Relaxed surfaces of CdAl12O19 (P63/mmc)

Miller indices refer to the conventional cell with roughly a = 5.6 Å, c = 21.8 Å. A slab's termination, or an adsorbate's site, needn't be the most stable one. Unless it was free, the lattice is the bulk crystal's, which may come from another functional.

A (0001) slab (24 Al, 2 Cd and 38 O atoms), relaxed in r2SCAN+rVV10 with the first 37 atoms held:
64
Lattice="5.5544 0 0 -2.7772 4.8102 0 0 0 34.8296" pbc="T T F"
O 0 3.207 11.433
O 1.291 0.745 11.479
O 4.264 0.745 11.479
O 2.777 3.32 11.479
Al 2.777 1.603 12.004
Al 0 0 12.62
Al 0 3.207 13.237
O 0 1.491 13.761
O 2.777 1.603 13.808
O -1.486 4.065 13.761
O 1.486 4.065 13.761
Al 1.401 0.809 15.006
Al 4.153 0.809 15.006
Al 2.777 3.192 15.006
O 0 0 15.894
O 2.777 0.03 15.87
O 1.415 2.39 15.87
O 4.139 2.39 15.87
Al 0 3.207 16.779
Al 0 0 18.05
Cd 2.777 1.603 18.05
O 0 1.75 18.05
O -1.261 3.935 18.05
O 1.261 3.935 18.05
Al 0 3.207 19.322
O 0 0 20.207
O 2.777 0.03 20.231
O 1.415 2.39 20.231
O 4.139 2.39 20.231
Al 1.401 0.809 21.095
Al 4.153 0.809 21.095
Al 2.777 3.192 21.095
O 0 1.491 22.34
O 2.777 1.603 22.293
O -1.486 4.065 22.34
O 1.486 4.065 22.34
Al 0 3.207 22.864
O 1.68 0.377 7.17
O 4.388 1.266 7.17
O 2.264 3.167 7.17
Cd 0 3.207 7.33
Al 0 0 7.478
Al 2.777 1.603 8.134
O 0 0 9.374
O 1.345 2.339 9.368
O -1.424 2.476 9.368
O 0.079 4.806 9.368
Al -0.07 1.635 10.22
Al 1.396 3.932 10.22
Al -1.326 4.054 10.22
Al 0 0 23.477
Al 2.777 1.603 24.052
O 1.306 0.754 24.624
O 4.248 0.754 24.624
O 2.777 3.302 24.624
O 0 3.207 24.719
Al 0 1.605 25.885
Al -1.387 4.008 25.885
Al 1.387 4.008 25.885
O 0 0 26.689
O -1.365 2.419 26.778
O 1.365 2.419 26.778
O 0 4.783 26.778
Al 2.777 1.603 27.333

A (10-10) slab (72 Al, 6 Cd and 114 O atoms), relaxed in r2SCAN+rVV10 with the first 96 atoms held:
192
Lattice="5.5544 0 0 0 21.721 0 0 0 30.4142" pbc="T T F"
O 2.777 1.141 11.887
O 2.777 9.719 11.887
O 0 1.188 12
Cd 0 5.43 12
O 0 9.673 12
Al 0 11.477 12
Al 2.777 13.246 12.015
Al 0 15.019 12
Al 0 17.562 12
Al 2.777 19.335 12.015
Al 0 21.104 12
O 2.777 5.43 12.147
O 1.362 3.249 12.787
O 4.192 3.249 12.787
O 1.362 7.611 12.787
O 4.192 7.611 12.787
O 1.415 14.11 12.817
O 4.139 14.11 12.817
O 1.415 18.472 12.817
O 4.139 18.472 12.817
O 0 16.291 13.457
Al 2.777 0.617 13.604
Al 0 2.386 13.589
Al 2.777 4.159 13.604
Al 2.777 6.702 13.604
Al 0 8.475 13.589
Al 2.777 10.244 13.604
O 2.777 12.048 13.604
Cd 2.777 16.291 13.604
O 2.777 20.533 13.604
O 0 12.002 13.717
O 0 20.58 13.717
O 1.516 5.43 14.332
O 4.039 5.43 14.332
Al 1.401 13.246 14.398
Al 4.153 13.246 14.398
Al 1.401 19.335 14.398
Al 4.153 19.335 14.398
O 1.291 1.141 14.462
O 4.264 1.141 14.462
O 1.291 9.719 14.462
O 4.264 9.719 14.462
Al 0 0 15.207
O 2.777 3.249 15.237
O 0 3.274 15.207
Al 0 5.43 15.207
O 0 7.587 15.207
O 2.777 7.611 15.237
Al 0 10.86 15.207
O 0 14.134 15.207
O 2.777 14.11 15.177
Al 0 16.291 15.207
O 0 18.447 15.207
O 2.777 18.472 15.177
Al 1.401 2.386 16.016
Al 4.153 2.386 16.016
Al 1.401 8.475 16.016
Al 4.153 8.475 16.016
O 1.291 12.002 15.952
O 4.264 12.002 15.952
O 1.291 20.58 15.952
O 4.264 20.58 15.952
O 1.516 16.291 16.082
O 4.039 16.291 16.082
O 0 1.141 16.698
O 0 9.719 16.698
O 2.777 1.188 16.81
Cd 2.777 5.43 16.81
O 2.777 9.673 16.81
Al 2.777 11.477 16.81
Al 0 13.246 16.825
Al 2.777 15.019 16.81
Al 2.777 17.562 16.81
Al 0 19.335 16.825
Al 2.777 21.104 16.81
O 0 5.43 16.957
O 1.415 3.249 17.597
O 4.139 3.249 17.597
O 1.415 7.611 17.597
O 4.139 7.611 17.597
O 1.362 14.11 17.627
O 4.192 14.11 17.627
O 1.362 18.472 17.627
O 4.192 18.472 17.627
O 2.777 16.291 18.267
Al 0 0.617 18.414
Al 2.777 2.386 18.399
Al 0 4.159 18.414
Al 0 6.702 18.414
Al 2.777 8.475 18.399
Al 0 10.244 18.414
O 0 12.048 18.414
Cd 0 16.291 18.414
O 0 20.533 18.414
O 2.777 12.002 18.527
O 2.777 20.58 18.527
O 0 5.43 7.266
Cd 2.777 5.43 7.506
O 1.278 2.935 8.01
O 4.276 2.935 8.01
O 1.278 7.926 8.01
O 4.276 7.926 8.01
Al 0 4.192 8.572
Al 0 6.668 8.572
O 0 12.479 8.607
O 0 20.102 8.607
Al 0 1.77 8.849
Al 2.777 2.381 8.827
Al 2.777 8.479 8.827
Al 0 9.09 8.849
O 2.777 12.227 8.992
O 2.777 20.355 8.992
O 1.312 5.43 9.394
O 4.242 5.43 9.394
Al 1.304 13.174 9.563
Al 4.251 13.174 9.563
Al 1.304 19.407 9.563
Al 4.251 19.407 9.563
O 1.519 1.135 9.65
O 4.036 1.135 9.65
O 1.519 9.726 9.65
O 4.036 9.726 9.65
O 2.777 14.353 10.214
O 2.777 18.228 10.214
O 0 3.113 10.301
O 0 7.747 10.301
Al 2.777 10.972 10.266
Al 2.777 21.609 10.266
O 2.777 3.323 10.411
Al 2.777 5.43 10.417
O 2.777 7.538 10.411
O 0 14.136 10.403
O 0 18.446 10.403
Al 2.777 16.291 10.619
Al 1.41 2.312 11.24
Al 4.144 2.312 11.24
Al 1.41 8.548 11.24
Al 4.144 8.548 11.24
O 1.493 12.017 11.18
O 4.061 12.017 11.18
O 1.493 20.564 11.18
O 4.061 20.564 11.18
O 1.283 16.291 11.424
O 4.271 16.291 11.424
O 1.283 5.43 18.99
O 4.271 5.43 18.99
O 1.493 1.157 19.234
O 4.061 1.157 19.234
O 1.493 9.704 19.234
O 4.061 9.704 19.234
Al 1.41 13.173 19.174
Al 4.144 13.173 19.174
Al 1.41 19.408 19.174
Al 4.144 19.408 19.174
Al 2.777 5.43 19.796
O 0 3.275 20.012
O 0 7.585 20.012
O 2.777 14.183 20.003
Al 2.777 16.291 19.997
O 2.777 18.398 20.003
Al 2.777 0.112 20.149
Al 2.777 10.749 20.149
O 0 13.974 20.113
O 0 18.608 20.113
O 2.777 3.493 20.2
O 2.777 7.368 20.2
O 1.519 11.995 20.764
O 4.036 11.995 20.764
O 1.519 20.586 20.764
O 4.036 20.586 20.764
Al 1.304 2.314 20.851
Al 4.251 2.314 20.851
Al 1.304 8.547 20.851
Al 4.251 8.547 20.851
O 1.312 16.291 21.02
O 4.242 16.291 21.02
O 2.777 1.366 21.422
O 2.777 9.494 21.422
Al 0 12.631 21.565
Al 2.777 13.242 21.587
Al 2.777 19.34 21.587
Al 0 19.951 21.565
O 0 1.619 21.807
O 0 9.242 21.807
Al 0 15.053 21.842
Al 0 17.528 21.842
O 1.278 13.795 22.404
O 4.276 13.795 22.404
O 1.278 18.786 22.404
O 4.276 18.786 22.404
Cd 2.777 16.291 22.908
O 0 16.291 23.148

A (10-11) slab (72 Al, 6 Cd and 114 O atoms), relaxed in r2SCAN+rVV10 with the first 95 atoms held:
192
Lattice="5.5544 0 0 2.7772 22.2472 0 0 0 29.7768" pbc="T T F"
Al 2.777 9.564 11.495
Al 1.376 7.059 11.769
Al 4.178 7.059 11.769
Cd 5.554 3.915 11.886
O 2.777 3.883 12.03
O 5.554 19.354 12.021
O 2.777 19.375 12.141
O 1.362 1.616 12.183
O 4.192 1.616 12.183
O 5.554 12.743 12.168
O 2.777 12.76 12.203
Al 5.554 21.116 12.411
O 1.486 10.516 12.469
O 4.068 10.516 12.469
Al 4.178 18.013 12.538
Al 6.93 18.013 12.538
O 2.777 8.127 12.704
Al 2.777 14.865 12.669
Al 5.554 0.599 12.78
O 5.554 8.057 12.804
O 1.362 5.874 13.126
O 4.192 5.874 13.126
O 2.777 16.971 13.135
O 5.554 17.001 13.111
Al 2.777 2.327 13.177
Al 5.554 9.819 13.194
O 4.068 21.442 13.362
O 7.041 21.442 13.362
O 4.293 14.676 13.524
O 6.816 14.676 13.524
Al 2.777 11.543 13.591
Al 2.777 4.81 13.727
Al 2.777 20.167 13.843
Al 5.554 13.277 13.96
Al 5.554 6.544 14.096
O 1.516 3.411 14.163
O 4.039 3.411 14.163
O 4.068 18.892 14.324
O 7.041 18.892 14.324
Al 2.777 8.268 14.493
Al 5.554 15.76 14.51
O 2.777 1.086 14.576
O 5.554 1.116 14.551
O 4.139 12.213 14.561
O 6.969 12.213 14.561
O 2.777 10.03 14.883
Al 2.777 17.488 14.907
Al 5.554 3.222 15.017
O 5.554 9.96 14.983
Al 1.401 0.074 15.149
Al 4.153 0.074 15.149
O 1.291 7.571 15.217
O 4.264 7.571 15.217
Al 5.554 19.218 15.276
O 2.777 5.344 15.519
O 5.554 5.327 15.484
O 4.139 16.471 15.504
O 6.969 16.471 15.504
O 2.777 20.959 15.545
O 5.554 14.204 15.657
O 5.554 20.98 15.666
Cd 2.777 14.172 15.8
Al 1.401 11.028 15.918
Al 4.153 11.028 15.918
Al 5.554 8.523 16.192
Al 1.401 6.019 16.466
Al 4.153 6.019 16.466
Cd 2.777 2.875 16.583
O 5.554 2.843 16.726
O 2.777 18.314 16.718
O 5.554 18.335 16.838
O 1.415 0.576 16.879
O 4.139 0.576 16.879
O 2.777 11.702 16.864
O 5.554 11.72 16.899
Al 2.777 20.076 17.108
O 1.291 9.476 17.166
O 4.264 9.476 17.166
Al 4.153 16.973 17.234
Al 6.956 16.973 17.234
O 5.554 7.087 17.4
Al 5.554 13.825 17.366
O 2.777 7.017 17.5
Al 5.554 21.806 17.476
O 1.415 4.834 17.822
O 4.139 4.834 17.822
O 5.554 15.931 17.832
O 2.777 15.961 17.808
Al 5.554 1.287 17.874
Al 2.777 8.779 17.89
O 4.264 20.402 18.059
O 6.845 20.402 18.059
O 4.039 13.636 18.22
O 7.07 13.636 18.22
Al 5.554 10.503 18.287
O 2.777 20.169 7.092
O 5.554 4.944 7.225
Cd 2.777 4.943 7.345
O 1.263 2.326 7.436
O 4.292 2.326 7.436
O 5.554 20.264 7.49
Al 4.066 19.296 7.867
Al 7.043 19.296 7.867
Al 5.554 1.052 8.018
Al 2.777 1.684 8.118
Al 5.554 3.472 8.258
O 5.554 18.029 8.364
O 2.777 18.08 8.4
O 1.266 7.238 8.515
O 4.288 7.238 8.515
Al 5.554 16.315 8.642
O 1.509 0.243 8.677
O 4.045 0.243 8.677
Al 5.554 5.849 8.77
O 4.016 15.635 8.792
O 7.092 15.635 8.792
Al 5.554 21.233 9.031
Al 5.554 12.504 9.092
O 1.291 4.471 9.348
O 4.263 4.471 9.348
Al 2.777 7.551 9.43
Al 2.777 14.376 9.444
Al 5.554 8.135 9.606
O 5.554 2.025 9.722
O 4.118 13.22 9.67
O 6.991 13.22 9.67
O 4.261 19.957 9.674
O 6.848 19.957 9.674
Al 2.777 16.881 9.766
O 2.777 2.203 9.874
O 5.554 11.149 10.151
Al 5.554 18.668 10.246
Al 2.777 4.3 10.325
O 2.777 10.99 10.391
Al 1.407 1.083 10.471
Al 4.147 1.083 10.471
O 1.513 8.553 10.542
O 4.042 8.553 10.542
Al 2.777 20.311 10.598
O 5.554 6.495 10.701
O 2.777 6.279 10.769
O 4.224 17.517 10.755
O 6.885 17.517 10.755
O 5.554 22 10.849
O 2.777 15.288 10.983
O 2.777 22.047 10.984
Al 4.137 11.913 11.176
Al 6.972 11.913 11.176
Cd 5.554 15.057 11.538
Al 5.554 3.755 18.444
O 1.279 2.411 18.722
O 4.276 2.411 18.722
Al 2.777 12.163 18.712
Al 5.554 19.146 18.691
Al 2.777 5.532 18.775
O 4.266 17.836 19.016
O 6.843 17.836 19.016
O 5.554 0.069 19.221
Al 5.554 7.254 19.173
O 4.176 11.108 19.232
O 6.933 11.108 19.232
Al 2.777 14.557 19.343
O 2.777 0.256 19.463
Al 2.777 2.173 19.487
O 5.554 8.966 19.555
Al 5.554 16.383 19.583
O 2.777 8.823 19.679
Al 2.777 17 19.701
O 1.475 6.454 19.865
O 4.079 6.454 19.865
Al 4.081 21.182 19.857
Al 7.027 21.182 19.857
O 4.024 15.728 20.2
O 7.085 15.728 20.2
O 5.554 20.147 20.203
O 2.777 4.017 20.305
O 5.554 4.203 20.317
O 2.777 13.084 20.33
Cd 5.554 12.658 20.478
Al 1.39 9.959 20.74
Al 4.164 9.959 20.74
O 2.777 20.393 20.716
Al 2.777 7.476 21.008
Al 1.364 5.056 21.113
Al 4.19 5.056 21.113
O 5.554 10.758 21.502
O 2.777 10.66 21.578
O 1.418 8.338 21.835
O 4.136 8.338 21.835
O 2.777 5.835 21.961
O 5.554 5.804 22.185
Al 5.554 7.541 22.282

A (10-12) slab (72 Al, 6 Cd and 114 O atoms), relaxed in r2SCAN+rVV10 with the first 66 atoms held:
192
Lattice="5.5544 0 0 0 23.7561 0 0 0 27.5745" pbc="T T F"
Al 0 1.069 11.588
Al 2.777 12.947 11.588
Al 2.777 9.508 11.835
O 0 17.476 11.84
O 2.777 17.472 11.962
Al 2.777 6.12 12.072
Al 1.376 16.058 12.081
Al 4.178 16.058 12.081
O 1.261 12.593 12.388
O 4.293 12.593 12.388
O 0 14.953 12.444
O 0 3.041 12.461
O 2.777 3.051 12.499
Al 0 11.135 12.539
O 2.777 14.919 12.461
O 1.291 5.293 12.644
O 4.264 5.293 12.644
Al 0 19.125 12.571
O 2.777 7.769 12.802
O 0 7.681 12.886
O 1.415 9.973 12.918
O 4.139 9.973 12.918
O 1.415 21.863 12.89
O 4.139 21.863 12.89
Cd 2.777 0.42 13.054
O 0 0.36 13.189
Al 2.777 20.749 13.274
Al 1.401 3.525 13.561
Al 4.153 3.525 13.561
Al 0 13.46 13.569
O 1.486 19.257 13.568
O 4.068 19.257 13.568
Al 0 6.034 13.787
Al 2.777 17.912 13.787
Al 1.401 8.543 14.014
Al 4.153 8.543 14.014
O 1.486 16.567 14.007
O 4.068 16.567 14.007
Al 0 22.364 14.005
Al 2.777 15.076 14.3
O 0 11.708 14.386
Cd 2.777 11.648 14.52
O 1.415 2.095 14.657
O 4.139 2.095 14.657
O 0 4.387 14.688
O 1.415 13.961 14.684
O 4.139 13.961 14.684
O 2.777 4.299 14.772
O 1.291 6.776 14.931
O 4.264 6.776 14.931
Al 0 0.933 15.035
Al 0 16.699 15.004
O 0 9.027 15.113
O 2.777 9.017 15.075
O 0 20.871 15.131
O 2.777 20.905 15.113
O 1.261 23.232 15.186
O 4.293 23.232 15.186
Al 2.777 5.948 15.503
Al 1.376 19.766 15.493
Al 4.178 19.766 15.493
O 2.777 18.352 15.612
Al 2.777 2.56 15.74
O 0 18.349 15.734
Al 0 10.999 15.986
Al 2.777 22.877 15.986
O 2.777 19.153 7.09
Al 0 11.354 7.491
O 0 19.21 7.558
Al 1.489 18.193 7.732
Al 4.066 18.193 7.732
Al 0 15.12 7.848
O 1.532 14.418 7.932
O 4.023 14.418 7.932
Al 0 7.98 8.005
O 0 16.846 7.977
O 0 4.837 8.116
O 2.777 4.906 8.063
O 2.777 16.889 8.051
O 0 9.73 8.234
O 1.451 7.214 8.271
O 4.104 7.214 8.271
O 1.434 11.868 8.283
O 4.12 11.868 8.283
Al 2.777 13.06 8.309
O 1.526 23.482 8.415
O 4.028 23.482 8.415
O 2.777 9.616 8.627
Al 2.777 22.155 8.713
Cd 0 2.78 8.787
O 2.777 2.336 8.853
Al 0 22.775 8.926
Al 1.408 5.428 9.011
Al 4.147 5.428 9.011
Al 2.777 15.457 9.146
Al 0 19.9 9.241
O 1.285 21.163 9.177
O 4.27 21.163 9.177
Al 2.777 7.922 9.29
Al 2.777 0.714 9.508
Al 1.452 10.413 9.566
Al 4.102 10.413 9.566
O 1.293 18.49 9.64
O 4.261 18.49 9.64
Al 0 17.129 9.943
O 2.777 13.678 10.002
O 1.325 15.887 10.249
O 4.229 15.887 10.249
O 1.366 4.066 10.299
O 4.189 4.066 10.299
O 2.777 6.386 10.315
O 0 6.256 10.389
O 0 11.114 10.504
Cd 0 13.457 10.499
Al 2.777 2.938 10.609
O 1.435 8.788 10.559
O 4.12 8.788 10.559
Al 2.777 18.687 10.606
O 2.777 22.674 10.575
O 2.777 11.084 10.721
O 0 22.829 10.748
O 1.531 1.33 10.82
O 4.023 1.33 10.82
Al 0 7.849 11.121
Al 1.368 21.652 11.087
Al 4.186 21.652 11.087
O 0 20.267 11.22
Al 0 4.588 11.334
O 2.777 20.273 11.392
Al 0 7.48 16.241
O 2.777 15.551 16.183
O 0 15.557 16.355
Al 0 4.219 16.453
Al 1.368 14.173 16.488
Al 4.186 14.173 16.488
O 1.531 10.738 16.755
O 4.023 10.738 16.755
O 0 12.995 16.827
O 2.777 0.984 16.853
O 1.435 3.28 17.015
O 4.12 3.28 17.015
Al 2.777 9.13 16.966
O 2.777 13.15 16.999
Al 2.777 17.137 16.968
O 0 0.954 17.07
Cd 0 22.367 17.076
O 0 5.812 17.186
O 2.777 5.682 17.26
O 1.366 8.002 17.275
O 4.189 8.002 17.275
O 1.325 19.937 17.326
O 4.229 19.937 17.326
Al 0 18.696 17.632
O 2.777 22.146 17.573
O 1.293 17.335 17.935
O 4.261 17.335 17.935
Al 1.452 1.655 18.009
Al 4.102 1.655 18.009
Al 2.777 11.354 18.066
Al 2.777 4.146 18.284
Al 0 15.924 18.334
O 1.285 14.662 18.397
O 4.27 14.662 18.397
Al 2.777 20.367 18.428
Al 1.408 6.64 18.563
Al 4.147 6.64 18.563
Al 0 13.049 18.648
O 2.777 9.732 18.721
Cd 0 9.288 18.788
O 2.777 2.453 18.948
Al 2.777 13.669 18.862
O 1.526 12.343 19.159
O 4.028 12.343 19.159
O 1.434 0.201 19.292
O 4.12 0.201 19.292
O 0 2.339 19.34
O 1.451 4.854 19.304
O 4.104 4.854 19.304
Al 2.777 22.764 19.266
O 0 7.232 19.459
O 2.777 7.162 19.511
O 2.777 18.935 19.523
Al 0 4.088 19.569
O 0 18.979 19.597
O 1.532 21.406 19.642
O 4.023 21.406 19.642
Al 0 20.704 19.726
Al 1.489 17.632 19.843
Al 4.066 17.632 19.843
O 0 16.614 20.016
Al 0 0.714 20.084
O 2.777 16.671 20.484
